Relaxed point defects in Ca4Bi2O (I4/mmm)

Each is one defect in a periodic cell, named by the atoms that it adds and removes. Nearby atoms may have rearranged, and its site needn't be the most stable one. Unless it was free, the lattice is the bulk crystal's, which may come from another functional.

Bi in place of one O atom (Bi15Ca28O6, charge -1), relaxed in r2SCAN+rVV10:
49
Lattice="9.4293 -4.7146 0 2.3573 7.072 -8.2161 2.3573 7.072 8.2161" pbc="T T T"
Bi 4.746 4.676 -5.913
Bi 9.394 4.763 -5.909
Ca 7.005 2.346 -5.487
Ca 7.121 7.084 -5.488
Ca 11.781 2.357 -5.309
Ca 4.711 9.38 -2.752
Ca 9.446 0.041 -2.742
Ca 4.737 4.713 -2.738
Ca 9.414 4.714 -2.74
Bi 2.434 2.413 -2.32
Bi 7.103 2.38 -2.318
Bi 7.054 7.048 -2.312
Bi 11.723 7.005 -2.316
Bi 2.365 7.071 -2.244
Ca 9.444 -2.002 0.001
Ca 2.714 0.036 -0.012
O 4.892 0.024 -0.01
Ca 7.114 0.06 -0.005
O 9.472 0.179 -0.022
Ca 4.776 2.407 -0.007
Ca 9.426 2.415 -0.006
O 4.745 4.7 -0.011
Ca 7.073 4.714 -0.003
O 9.401 4.728 0.002
Ca 11.735 4.674 -0.001
Ca 2.411 4.753 -0.006
Ca 4.72 7.013 -0.001
Ca 9.369 7.021 -0.002
O 4.673 9.249 0.015
Ca 7.032 9.368 -0.002
O 9.254 9.404 0.001
Ca 11.432 9.392 0.005
Ca 4.701 11.429 -0.007
Bi 11.781 2.357 2.236
Bi 2.422 2.424 2.31
Bi 7.091 2.379 2.306
Bi 7.043 7.048 2.311
Bi 11.712 7.014 2.313
Ca 9.434 0.047 2.745
Ca 4.731 4.713 2.733
Ca 9.407 4.715 2.731
Ca 4.701 9.387 2.737
Ca 2.365 7.071 5.302
Ca 7.025 2.344 5.482
Ca 7.14 7.082 5.482
Bi 4.751 4.664 5.902
Bi 9.4 4.751 5.906
Ca 7.072 4.714 8.212
Bi 2.358 7.071 8.212

Bi in place of one Ca atom (Bi15Ca27O7, charge +1), relaxed in r2SCAN+rVV10:
49
Lattice="9.4293 -4.7146 0 2.3573 7.072 -8.2161 2.3573 7.072 8.2161" pbc="T T T"
Bi 9.428 4.677 -5.873
Bi 4.686 4.752 -5.881
Ca 7.077 2.331 -5.527
Ca 7.042 7.102 -5.535
Bi 2.357 7.059 -5.311
Ca 4.733 4.686 -2.667
Ca 9.4 4.742 -2.675
Ca 9.394 -0.041 -2.65
Ca 4.733 9.469 -2.65
Bi 2.372 2.372 -2.322
Bi 7.076 2.355 -2.313
Bi 11.768 2.356 -2.277
Bi 7.059 7.076 -2.32
Bi 11.756 7.055 -2.321
Ca 9.404 -2.398 -0.015
Ca 2.319 0.009 -0.02
O 4.701 -0.004 0.044
Ca 7.061 -0.017 -0.012
O 9.412 -0.013 -0.038
Ca 4.711 2.341 -0.007
Ca 9.385 2.353 0.001
Ca 2.339 4.67 -0.003
O 4.698 4.709 0.007
Ca 7.06 4.713 -0.001
O 9.424 4.724 0.028
Ca 11.788 4.76 -0.001
Ca 4.741 7.075 -0.009
Ca 9.412 7.086 0
O 4.71 9.439 -0.043
Ca 7.067 9.442 -0.01
Ca 11.804 9.422 -0.016
Ca 4.717 11.823 -0.025
O 9.424 9.436 0.05
Bi 11.768 2.358 2.233
Bi 7.046 2.348 2.303
Bi 2.291 2.365 2.349
Bi 7.068 7.085 2.306
Bi 11.832 7.074 2.348
Ca 9.396 0.015 2.695
Ca 4.733 4.74 2.688
Ca 9.38 4.689 2.676
Ca 4.714 9.414 2.698
Ca 7.071 2.355 5.513
Ca 11.782 2.357 5.52
Ca 7.061 7.074 5.516
Bi 4.737 4.705 5.892
Bi 9.397 4.72 5.887
O 11.774 2.356 7.856
Ca 7.064 4.714 8.203

Bi in place of one Ca atom (Bi15Ca27O7, charge -1), relaxed in r2SCAN+rVV10:
49
Lattice="9.4293 -4.7146 0 2.3573 7.072 -8.2161 2.3573 7.072 8.2161" pbc="T T T"
Bi 9.314 4.938 -5.996
Bi 4.773 4.674 -5.941
Ca 7.119 2.361 -5.542
Ca 6.961 7.128 -5.533
Bi 10.765 2.376 -5.076
Ca 9.465 4.597 -2.838
Ca 4.728 4.737 -2.786
Ca 9.462 0.053 -2.707
Ca 4.751 9.437 -2.692
Bi 2.384 2.416 -2.327
Bi 7.077 2.384 -2.295
Bi 7.104 7.031 -2.307
Bi 11.768 7.006 -2.338
Bi 2.494 7.056 -2.14
O 4.683 0.02 -0.067
Ca 7.072 0.04 -0.074
Ca 11.837 9.427 -0.096
Ca 9.419 -2.397 0.047
Ca 2.285 0.011 0.036
O 9.443 0.004 0.041
Ca 4.688 2.366 0.003
Ca 9.449 2.351 0.039
Ca 2.386 4.702 0.032
Ca 7.088 4.692 0.015
Ca 11.82 4.687 -0.016
Ca 9.432 7.041 -0.029
Ca 7.109 9.441 -0.002
O 9.487 9.408 -0.047
O 4.759 4.719 0.141
Ca 4.795 7.068 0.067
O 4.756 9.446 0.051
Ca 4.724 11.846 0.068
O 9.439 4.691 0.179
Bi 7.057 2.306 2.316
Bi 2.356 2.399 2.324
Bi 11.707 6.882 2.283
Bi 2.387 7.096 2.318
Bi 7.113 7.083 2.33
Ca 9.468 0.022 2.645
Ca 9.363 4.656 2.64
Ca 4.726 4.707 2.651
Ca 4.781 9.425 2.657
Ca 7.089 2.34 5.52
Ca 2.388 7.08 5.503
Ca 7.036 7.08 5.549
Bi 4.73 4.689 5.886
Bi 9.431 4.752 5.864
O 2.361 7.077 7.772
Ca 7.055 4.724 8.163

Bi in place of one Ca atom (Bi15Ca27O7, charge -3), loosely relaxed in r2SCAN+rVV10:
49
Lattice="9.4293 -4.7146 0 2.3573 7.072 -8.2161 2.3573 7.072 8.2161" pbc="T T T"
Bi 4.798 4.693 -5.919
Bi 9.301 5.277 -5.911
Ca 7.206 2.342 -5.577
Bi 10.367 2.433 -5.409
Ca 6.923 7.175 -5.396
Ca 9.561 4.521 -2.885
Ca 9.531 0.108 -2.773
Ca 4.706 4.75 -2.723
Ca 4.719 9.426 -2.647
Bi 2.374 2.413 -2.322
Bi 7.092 2.397 -2.32
Bi 11.782 6.991 -2.327
Bi 7.115 7.051 -2.252
Bi 2.484 7.047 -2.13
O 4.681 0.035 -0.231
Ca 7.093 0.07 -0.106
O 9.485 9.407 -0.057
Ca 11.811 9.418 -0.137
Ca 4.733 -2.31 -0.016
Ca 2.3 0.014 0.009
O 9.458 0 0.043
Ca 9.493 2.339 0.018
Ca 4.698 2.359 -0.015
Ca 11.827 4.644 0.005
Ca 2.385 4.698 0.031
O 4.769 4.71 0.046
Ca 7.101 4.677 -0.01
Ca 9.467 7.003 -0.004
Ca 7.111 9.455 0.029
Ca 9.374 -2.418 0.134
O 9.434 4.661 0.128
Ca 4.777 7.059 0.064
O 4.767 9.447 0.064
Ca 4.682 11.882 0.164
Bi 2.388 2.389 2.321
Bi 7.049 2.354 2.317
Bi 7.117 7.071 2.332
Bi 11.699 6.613 2.358
Bi 2.405 7.02 2.356
Ca 9.354 4.611 2.645
Ca 9.483 0.067 2.659
Ca 4.734 4.703 2.674
Ca 4.783 9.393 2.669
Ca 2.391 7.081 5.512
Ca 7.096 2.341 5.563
Ca 7.052 7.081 5.575
Bi 4.725 4.672 5.905
Bi 9.447 4.758 5.875
O 2.397 7.076 7.748

Bi in place of one Ca atom (Bi15Ca27O7, charge -5), loosely relaxed in r2SCAN+rVV10:
49
Lattice="9.4293 -4.7146 0 2.3573 7.072 -8.2161 2.3573 7.072 8.2161" pbc="T T T"
Bi 4.896 4.643 -5.976
Bi 9.121 5.129 -6.028
Ca 7.346 2.368 -5.549
Ca 6.965 7.189 -5.373
Bi 10.985 2.446 -5.207
Ca 9.686 0.272 -3.042
Ca 9.677 4.443 -3.021
Ca 4.602 4.806 -2.869
Ca 4.614 9.385 -2.771
Bi 7.106 2.409 -2.339
Bi 2.344 2.464 -2.33
Bi 11.778 6.983 -2.317
Bi 7.034 7.065 -2.26
Bi 2.474 7.028 -1.948
O 4.647 0.067 -0.387
O 9.486 9.392 -0.151
Ca 7.088 0.028 -0.113
Ca 4.709 2.369 -0.074
Ca 9.428 6.987 -0.056
Ca 2.314 0.009 -0.026
Ca 7.087 4.673 -0.041
Ca 11.778 4.663 0.045
Ca 11.844 9.438 0.024
Ca 7.095 9.465 0.029
Ca 9.462 2.305 0.069
O 9.381 4.618 0.113
Ca 2.363 4.679 0.121
Ca 4.77 7.069 0.133
Ca 9.365 -2.456 0.246
O 4.767 4.717 0.178
O 4.737 9.462 0.224
O 9.439 -0.032 0.291
Ca 4.674 11.909 0.258
Bi 11.539 6.757 2.243
Bi 7.036 2.339 2.321
Bi 2.486 2.367 2.279
Bi 7.121 7.108 2.325
Bi 2.372 7.012 2.415
Ca 9.331 4.611 2.642
Ca 4.756 4.691 2.644
Ca 9.377 -0.037 2.667
Ca 4.686 9.462 2.657
Ca 11.777 2.359 5.532
Ca 7.049 7.1 5.515
Ca 7.111 2.342 5.604
Bi 4.669 4.655 5.878
Bi 9.472 4.753 5.857
O 2.389 7.079 7.754
Ca 7.081 4.771 8.109

Bi in place of one Ca atom (Bi15Ca27O7, charge -2, atomic moments summing to 0.6 μB), loosely relaxed in r2SCAN+rVV10:
49
Lattice="9.4293 -4.7146 0 2.3573 7.072 -8.2161 2.3573 7.072 8.2161" pbc="T T T"
Bi 9.297 5.126 -5.952
Bi 4.792 4.687 -5.924
Ca 7.193 2.36 -5.542
Ca 6.938 7.157 -5.422
Bi 10.563 2.385 -5.273
Ca 9.499 4.579 -2.846
Ca 9.496 0.071 -2.732
Ca 4.714 4.744 -2.731
Ca 4.731 9.435 -2.663
Bi 2.372 2.413 -2.328
Bi 7.088 2.391 -2.31
Bi 7.116 7.049 -2.27
Bi 11.778 7.008 -2.325
Bi 2.479 7.061 -2.148
O 4.682 0.031 -0.212
Ca 7.076 0.054 -0.096
Ca 11.843 9.43 -0.08
Ca 2.295 0.011 0.013
O 9.448 0.005 0.03
Ca 9.469 2.346 0.019
Ca 4.69 2.362 -0.017
Ca 2.383 4.708 0.022
Ca 7.093 4.686 -0.001
Ca 11.821 4.657 -0.009
Ca 9.458 7.024 -0.01
Ca 7.118 9.448 0.022
O 9.501 9.41 -0.033
Ca 9.401 -2.399 0.078
O 4.761 4.716 0.056
O 9.435 4.675 0.146
Ca 4.779 7.066 0.058
O 4.765 9.447 0.054
Ca 4.704 11.858 0.116
Bi 7.045 2.326 2.316
Bi 2.368 2.393 2.316
Bi 11.689 6.708 2.326
Bi 2.394 7.056 2.338
Bi 7.114 7.076 2.331
Ca 9.348 4.625 2.645
Ca 9.473 0.046 2.653
Ca 4.728 4.705 2.67
Ca 4.783 9.404 2.668
Ca 2.385 7.074 5.508
Ca 7.106 2.344 5.558
Ca 7.042 7.079 5.571
Bi 4.729 4.672 5.896
Bi 9.443 4.744 5.87
O 2.382 7.078 7.757
Ca 7.077 4.745 8.179

Ca in place of one O atom (Bi14Ca29O6, charge +2), relaxed in r2SCAN+rVV10:
49
Lattice="9.4293 -4.7146 0 2.3573 7.072 -8.2161 2.3573 7.072 8.2161" pbc="T T T"
Ca 7.065 4.76 -8.145
Bi 4.691 4.747 -5.888
Bi 9.363 4.689 -5.839
Ca 7.076 7.088 -5.468
Ca 7.073 2.399 -5.411
Ca 11.745 2.347 -5.302
Ca 9.41 0.063 -2.7
Ca 4.74 4.764 -2.695
Ca 9.431 4.691 -2.596
Ca 4.701 9.073 -2.461
Bi 11.732 7.095 -2.255
Bi 11.753 2.297 -2.152
Bi 7.061 2.393 -2.221
Bi 2.402 2.504 -2.152
Bi 7.115 7.051 -2.249
O 4.722 9.412 -0.075
O 9.426 9.47 -0.07
Ca 7.016 0.069 0.039
Ca 7.124 4.749 0.011
O 9.448 4.745 0.007
Ca 9.44 7.104 0.044
Ca 7.095 9.454 0.036
Ca 11.725 9.474 0.046
Ca 4.719 11.745 -0.005
Ca 2.406 0.062 0.092
Ca 4.724 2.424 0.116
Ca 9.418 2.389 0.105
Ca 11.778 4.728 0.069
Ca 4.749 7.075 0.142
Ca 9.403 -2.206 0.162
O 4.7 0.06 0.163
Ca 2.372 4.771 0.195
O 9.388 0.063 0.279
O 4.764 4.758 0.262
Bi 11.801 7.098 2.32
Bi 2.338 2.354 2.447
Bi 7.082 2.419 2.387
Bi 11.812 2.479 2.41
Bi 7.141 7.182 2.358
Ca 5.083 4.789 2.633
Ca 9.049 0.018 2.659
Ca 9.412 4.802 2.784
Ca 4.769 9.525 2.836
Ca 2.363 4.783 4.222
Ca 7.071 2.4 5.605
Ca 11.795 2.91 5.57
Ca 7.074 7.185 5.555
Bi 4.792 4.796 5.968
Bi 9.383 4.845 5.994

Ca in place of one O atom (Bi14Ca29O6, charge +4), relaxed in r2SCAN+rVV10:
49
Lattice="9.4293 -4.7146 0 2.3573 7.072 -8.2161 2.3573 7.072 8.2161" pbc="T T T"
Ca 7.021 4.724 -8.172
Bi 9.421 4.676 -5.893
Bi 4.654 4.87 -5.935
Ca 6.972 2.426 -5.446
Ca 7.057 7.071 -5.341
Ca 11.703 2.358 -5.163
Ca 9.379 4.707 -2.693
Ca 4.712 4.776 -2.694
Ca 4.625 9.321 -2.729
Ca 9.385 0.085 -2.623
Ca 5.124 0.023 -2.533
Bi 2.276 2.399 -2.269
Bi 7.097 2.449 -2.239
Bi 11.667 7.008 -2.175
Bi 7.015 7.06 -2.171
Bi 11.76 2.374 -2.122
O 4.753 -0.005 -0.172
Ca 2.517 0.009 -0.066
Ca 9.381 -2.202 0.021
O 9.402 0.018 0.006
Ca 4.722 2.344 -0.036
Ca 2.336 4.72 0.044
Ca 4.625 11.642 -0.006
Ca 7.067 0.023 0.119
Ca 9.372 2.368 0.097
Ca 7.032 4.7 0.12
Ca 11.699 4.69 0.128
Ca 9.335 7.041 0.126
Ca 7.005 9.408 0.098
O 9.309 9.444 0.14
Ca 11.512 9.416 0.119
O 4.674 4.656 0.196
Ca 4.686 7.056 0.159
O 4.646 9.439 0.246
O 9.372 4.714 0.299
Bi 2.223 2.216 2.262
Bi 11.719 2.307 2.333
Bi 7.044 2.278 2.393
Bi 7.068 7.082 2.438
Bi 11.742 7.183 2.363
Ca 4.619 4.316 2.576
Ca 4.675 9.797 2.64
Ca 9.369 4.712 2.728
Ca 9.36 -0.064 2.785
Ca 4.677 7.048 4.211
Ca 11.181 2.265 5.331
Ca 6.967 2.308 5.559
Bi 4.556 4.642 5.965
Bi 9.411 4.646 6.019

Ca in place of one O atom (Bi14Ca29O6, charge +3, atomic moments summing to 0.2 μB), relaxed in r2SCAN+rVV10:
49
Lattice="9.4293 -4.7146 0 2.3573 7.072 -8.2161 2.3573 7.072 8.2161" pbc="T T T"
Ca 7.023 4.725 -8.173
Bi 9.393 4.694 -5.879
Bi 4.681 4.838 -5.92
Ca 6.99 2.42 -5.447
Ca 7.045 7.073 -5.358
Ca 11.711 2.353 -5.257
Ca 9.372 4.701 -2.699
Ca 4.712 4.77 -2.701
Ca 4.626 9.342 -2.721
Ca 9.377 0.058 -2.62
Ca 5.095 0.032 -2.523
Bi 2.306 2.427 -2.279
Bi 7.098 2.437 -2.228
Bi 11.657 6.99 -2.195
Bi 7.009 7.061 -2.17
Bi 11.758 2.366 -2.145
O 4.728 -0.002 -0.159
Ca 2.451 0.004 -0.053
Ca 9.375 -2.273 0.019
O 9.399 -0.008 0.021
Ca 4.709 2.335 -0.023
Ca 4.632 11.714 -0.012
Ca 7.063 0.003 0.122
Ca 9.377 2.357 0.1
Ca 2.327 4.708 0.057
Ca 7.031 4.699 0.116
Ca 11.701 4.703 0.122
Ca 9.344 7.048 0.12
Ca 7.011 9.423 0.09
O 9.327 9.44 0.12
Ca 11.566 9.42 0.129
O 4.673 4.659 0.202
Ca 4.676 7.063 0.165
O 4.646 9.463 0.226
O 9.369 4.71 0.289
Bi 2.241 2.237 2.279
Bi 7.049 2.275 2.389
Bi 11.704 2.314 2.368
Bi 7.06 7.092 2.428
Bi 11.714 7.157 2.376
Ca 4.633 4.326 2.579
Ca 4.674 9.806 2.616
Ca 9.366 4.714 2.729
Ca 9.366 -0.075 2.775
Ca 4.668 7.057 4.211
Ca 11.222 2.281 5.441
Ca 6.986 2.306 5.569
Bi 4.599 4.622 5.95
Bi 9.385 4.674 5.999

Ca in place of one Bi atom (Bi13Ca29O7, charge +1, atomic moments summing to 0.6 μB), relaxed in r2SCAN+rVV10:
49
Lattice="9.4293 -4.7146 0 2.3573 7.072 -8.2161 2.3573 7.072 8.2161" pbc="T T T"
Ca 7.08 4.71 -8.169
Ca 2.367 7.056 -6.063
Bi 9.48 4.662 -5.841
Bi 4.675 4.772 -5.828
Ca 7.102 2.361 -5.483
Ca 7.049 7.064 -5.484
Ca 11.766 2.391 -2.97
Ca 9.275 -0.155 -2.624
Ca 4.857 4.561 -2.582
Ca 9.257 4.895 -2.586
Ca 4.888 9.575 -2.636
Bi 7.132 2.327 -2.274
Bi 2.378 2.356 -2.314
Bi 11.783 7.041 -2.313
Bi 7.024 7.104 -2.277
Ca 2.424 -0.002 -0.071
Ca 11.732 9.416 -0.064
Ca 9.427 -2.333 -0.046
O 9.412 -0.031 -0.007
Ca 9.436 2.351 -0.014
Ca 2.364 4.694 -0.021
O 4.73 4.675 0.05
Ca 11.785 4.728 -0.012
Ca 4.717 7.077 -0.011
O 4.74 9.452 0.029
Ca 4.725 11.747 -0.048
O 4.729 -0.013 0.051
Ca 7.066 -0.012 0.068
Ca 4.73 2.336 0.064
Ca 7.073 4.712 0.095
O 9.415 4.749 0.06
Ca 9.415 7.088 0.079
Ca 7.088 9.438 0.072
O 9.424 9.436 0.063
Bi 7.073 2.343 2.338
Bi 11.782 2.355 2.264
Bi 7.068 7.088 2.348
Bi 2.304 2.299 2.369
Bi 11.838 7.125 2.363
Ca 9.439 -0.017 2.695
Ca 4.709 4.721 2.69
Ca 9.434 4.698 2.69
Ca 4.707 9.44 2.689
Ca 7.045 2.336 5.522
Ca 2.365 7.066 5.511
Ca 7.116 7.081 5.528
Bi 4.777 4.731 5.917
Bi 9.39 4.672 5.916
O 2.363 7.062 8.131

Ca in place of one Bi atom (Bi13Ca29O7, charge +3), relaxed in r2SCAN+rVV10:
49
Lattice="9.4293 -4.7146 0 2.3573 7.072 -8.2161 2.3573 7.072 8.2161" pbc="T T T"
Ca 7.053 4.73 -8.148
Ca 11.667 2.427 -6.153
Bi 9.447 4.694 -5.877
Bi 4.583 4.84 -5.761
Ca 7.108 2.356 -5.495
Ca 7.043 7.065 -5.489
Ca 2.784 6.824 -3.194
Ca 9.255 -0.152 -2.624
Ca 9.282 4.856 -2.623
Ca 4.905 9.652 -2.597
Ca 5.007 4.393 -2.546
Bi 7.214 2.291 -2.267
Bi 2.406 2.438 -2.274
Bi 11.74 7.016 -2.282
Bi 6.925 7.082 -2.294
O 9.442 0.006 -0.156
Ca 9.406 -2.301 -0.087
O 9.439 4.719 -0.067
O 4.709 9.433 -0.143
Ca 11.682 9.427 -0.107
Ca 2.406 0.026 -0.048
Ca 9.436 2.347 0.028
O 4.729 4.678 -0.04
Ca 11.789 4.745 0.031
Ca 4.707 11.763 -0.039
O 4.722 0.006 0.065
Ca 7.067 -0.008 0.066
Ca 4.734 2.333 0.111
Ca 2.369 4.671 0.063
Ca 7.09 4.704 0.103
Ca 4.741 7.065 0.059
Ca 9.389 7.083 0.072
O 9.38 9.441 0.088
Ca 7.059 9.453 0.094
Bi 7.083 2.348 2.336
Bi 2.355 7.068 2.271
Bi 7.06 7.087 2.345
Bi 2.265 2.288 2.401
Bi 11.835 7.125 2.352
Ca 9.422 -0.023 2.804
Ca 4.723 4.729 2.781
Ca 9.434 4.704 2.768
Ca 4.695 9.446 2.801
Ca 6.997 2.36 5.513
Ca 11.773 2.365 5.534
Ca 7.131 7.082 5.538
Bi 9.361 4.678 5.925
Bi 4.776 4.779 5.958
O 11.76 2.377 8.066

Ca in place of one Bi atom (Bi13Ca29O7, charge -1), relaxed in r2SCAN+rVV10:
49
Lattice="9.4293 -4.7146 0 2.3573 7.072 -8.2161 2.3573 7.072 8.2161" pbc="T T T"
Ca 7.075 4.711 -8.18
Ca 2.37 7.084 -6.023
Bi 9.454 4.683 -5.876
Bi 4.681 4.761 -5.851
Ca 7.098 2.362 -5.498
Ca 7.037 7.074 -5.486
Ca 11.74 2.36 -2.916
Ca 4.856 9.518 -2.651
Ca 9.261 -0.106 -2.616
Ca 4.825 4.662 -2.574
Ca 9.279 4.858 -2.62
Bi 7.058 2.348 -2.277
Bi 2.352 2.396 -2.328
Bi 7.079 7.102 -2.276
Bi 11.79 7.068 -2.309
Ca 2.407 0.001 -0.071
Ca 11.81 4.611 -0.074
Ca 9.434 -2.323 -0.039
O 4.711 -0.005 0.028
O 9.394 -0.033 0.03
Ca 9.46 2.333 -0.028
Ca 2.375 4.739 -0.003
O 9.432 4.717 0.04
Ca 4.733 7.067 0.017
Ca 11.744 9.415 -0.05
Ca 4.713 11.738 -0.04
Ca 7.053 0.004 0.065
Ca 4.709 2.353 0.051
O 4.748 4.681 0.077
Ca 7.089 4.695 0.08
Ca 9.461 7.059 0.055
O 4.755 9.445 0.051
Ca 7.094 9.416 0.063
O 9.433 9.427 0.053
Bi 2.318 2.33 2.34
Bi 7.067 2.343 2.344
Bi 2.365 7.073 2.345
Bi 11.832 7.105 2.341
Bi 7.096 7.072 2.352
Ca 9.44 -0.012 2.689
Ca 4.703 4.722 2.681
Ca 9.462 4.68 2.67
Ca 4.694 9.436 2.684
Ca 7.058 2.325 5.542
Ca 11.785 2.356 5.547
Ca 7.103 7.099 5.538
Bi 4.763 4.722 5.912
Bi 9.392 4.69 5.913
O 2.366 7.065 8.143

Ca in place of one Bi atom (Bi13Ca29O7, charge +2, atomic moments summing to 0.3 μB), relaxed in r2SCAN+rVV10:
49
Lattice="9.4293 -4.7146 0 2.3573 7.072 -8.2161 2.3573 7.072 8.2161" pbc="T T T"
Ca 7.066 4.718 -8.151
Ca 11.76 2.384 -6.115
Bi 9.488 4.672 -5.846
Bi 4.621 4.787 -5.804
Ca 7.092 2.367 -5.502
Ca 7.048 7.065 -5.49
Ca 2.448 6.951 -3.083
Ca 9.215 -0.156 -2.61
Ca 4.922 4.528 -2.559
Ca 9.288 4.847 -2.583
Ca 4.913 9.593 -2.603
Bi 7.139 2.321 -2.274
Bi 2.392 2.419 -2.297
Bi 11.756 7.037 -2.287
Bi 7.018 7.088 -2.288
O 9.437 0.004 -0.162
O 4.712 9.425 -0.162
Ca 9.425 -2.31 -0.065
Ca 2.414 0.019 -0.064
Ca 11.717 9.421 -0.07
Ca 4.715 11.75 -0.054
Ca 9.431 2.362 -0.003
Ca 2.386 4.698 0.02
O 9.423 4.745 0.032
Ca 11.776 4.72 -0.003
Ca 4.732 7.051 0.002
O 4.726 -0.007 0.072
Ca 7.067 -0.002 0.07
Ca 4.735 2.335 0.093
O 4.751 4.666 0.092
Ca 7.087 4.708 0.109
Ca 9.408 7.089 0.083
Ca 7.072 9.434 0.07
O 9.407 9.441 0.102
Bi 7.099 2.332 2.344
Bi 2.357 7.075 2.267
Bi 2.285 2.302 2.393
Bi 7.058 7.094 2.352
Bi 11.856 7.117 2.375
Ca 4.724 4.725 2.709
Ca 9.43 4.7 2.717
Ca 9.439 -0.011 2.779
Ca 4.699 9.431 2.784
Ca 7.019 2.342 5.503
Ca 2.357 7.071 5.521
Ca 7.122 7.088 5.521
Bi 9.361 4.663 5.918
Bi 4.781 4.766 5.925
O 11.782 2.364 8.084

Ca in place of one Bi atom (Bi13Ca29O7, charge +4, atomic moments summing to 0.3 μB), relaxed in r2SCAN+rVV10:
49
Lattice="9.4293 -4.7146 0 2.3573 7.072 -8.2161 2.3573 7.072 8.2161" pbc="T T T"
Ca 7.1 4.689 -8.148
O 2.45 7.065 -8.106
Bi 4.751 4.708 -5.871
Bi 9.528 4.703 -5.765
Ca 2.782 7.083 -5.849
Ca 6.881 2.345 -5.577
Ca 7.077 7.116 -5.488
Ca 9.89 2.354 -3.8
Ca 4.846 4.616 -2.652
Ca 4.798 9.584 -2.628
Ca 9.269 -0.491 -2.514
Ca 9.273 5.216 -2.503
Bi 7.21 2.327 -2.326
Bi 2.427 2.353 -2.29
Bi 6.951 7.174 -2.299
Bi 11.806 7.115 -2.22
O 4.715 4.744 -0.268
O 9.474 -0.032 -0.179
O 4.676 9.427 -0.172
Ca 2.481 0.001 -0.084
O 9.442 4.764 -0.141
O 4.794 -0.007 -0.023
Ca 4.778 2.359 -0.006
Ca 9.41 2.362 0.021
Ca 2.386 4.666 -0.004
Ca 7.071 4.74 0.026
Ca 4.745 7.087 0.015
Ca 7.061 9.443 0.008
Ca 4.763 11.783 0.012
Ca 9.484 -2.388 0.078
Ca 7.11 -0.034 0.071
Ca 11.783 4.8 0.057
Ca 9.414 7.125 0.145
Ca 11.805 9.407 0.125
O 9.424 9.424 0.23
Bi 2.367 7.082 2.213
Bi 2.453 2.418 2.334
Bi 7.101 2.357 2.291
Bi 7.034 7.031 2.343
Bi 11.852 7.069 2.448
Ca 9.492 0.024 2.837
Ca 4.742 4.725 2.838
Ca 9.391 4.668 2.83
Ca 4.758 9.414 2.81
Ca 7.047 2.344 5.491
Ca 2.406 7.054 5.501
Ca 7.153 7.015 5.566
Bi 9.383 4.547 6.014
Bi 4.774 4.734 5.958
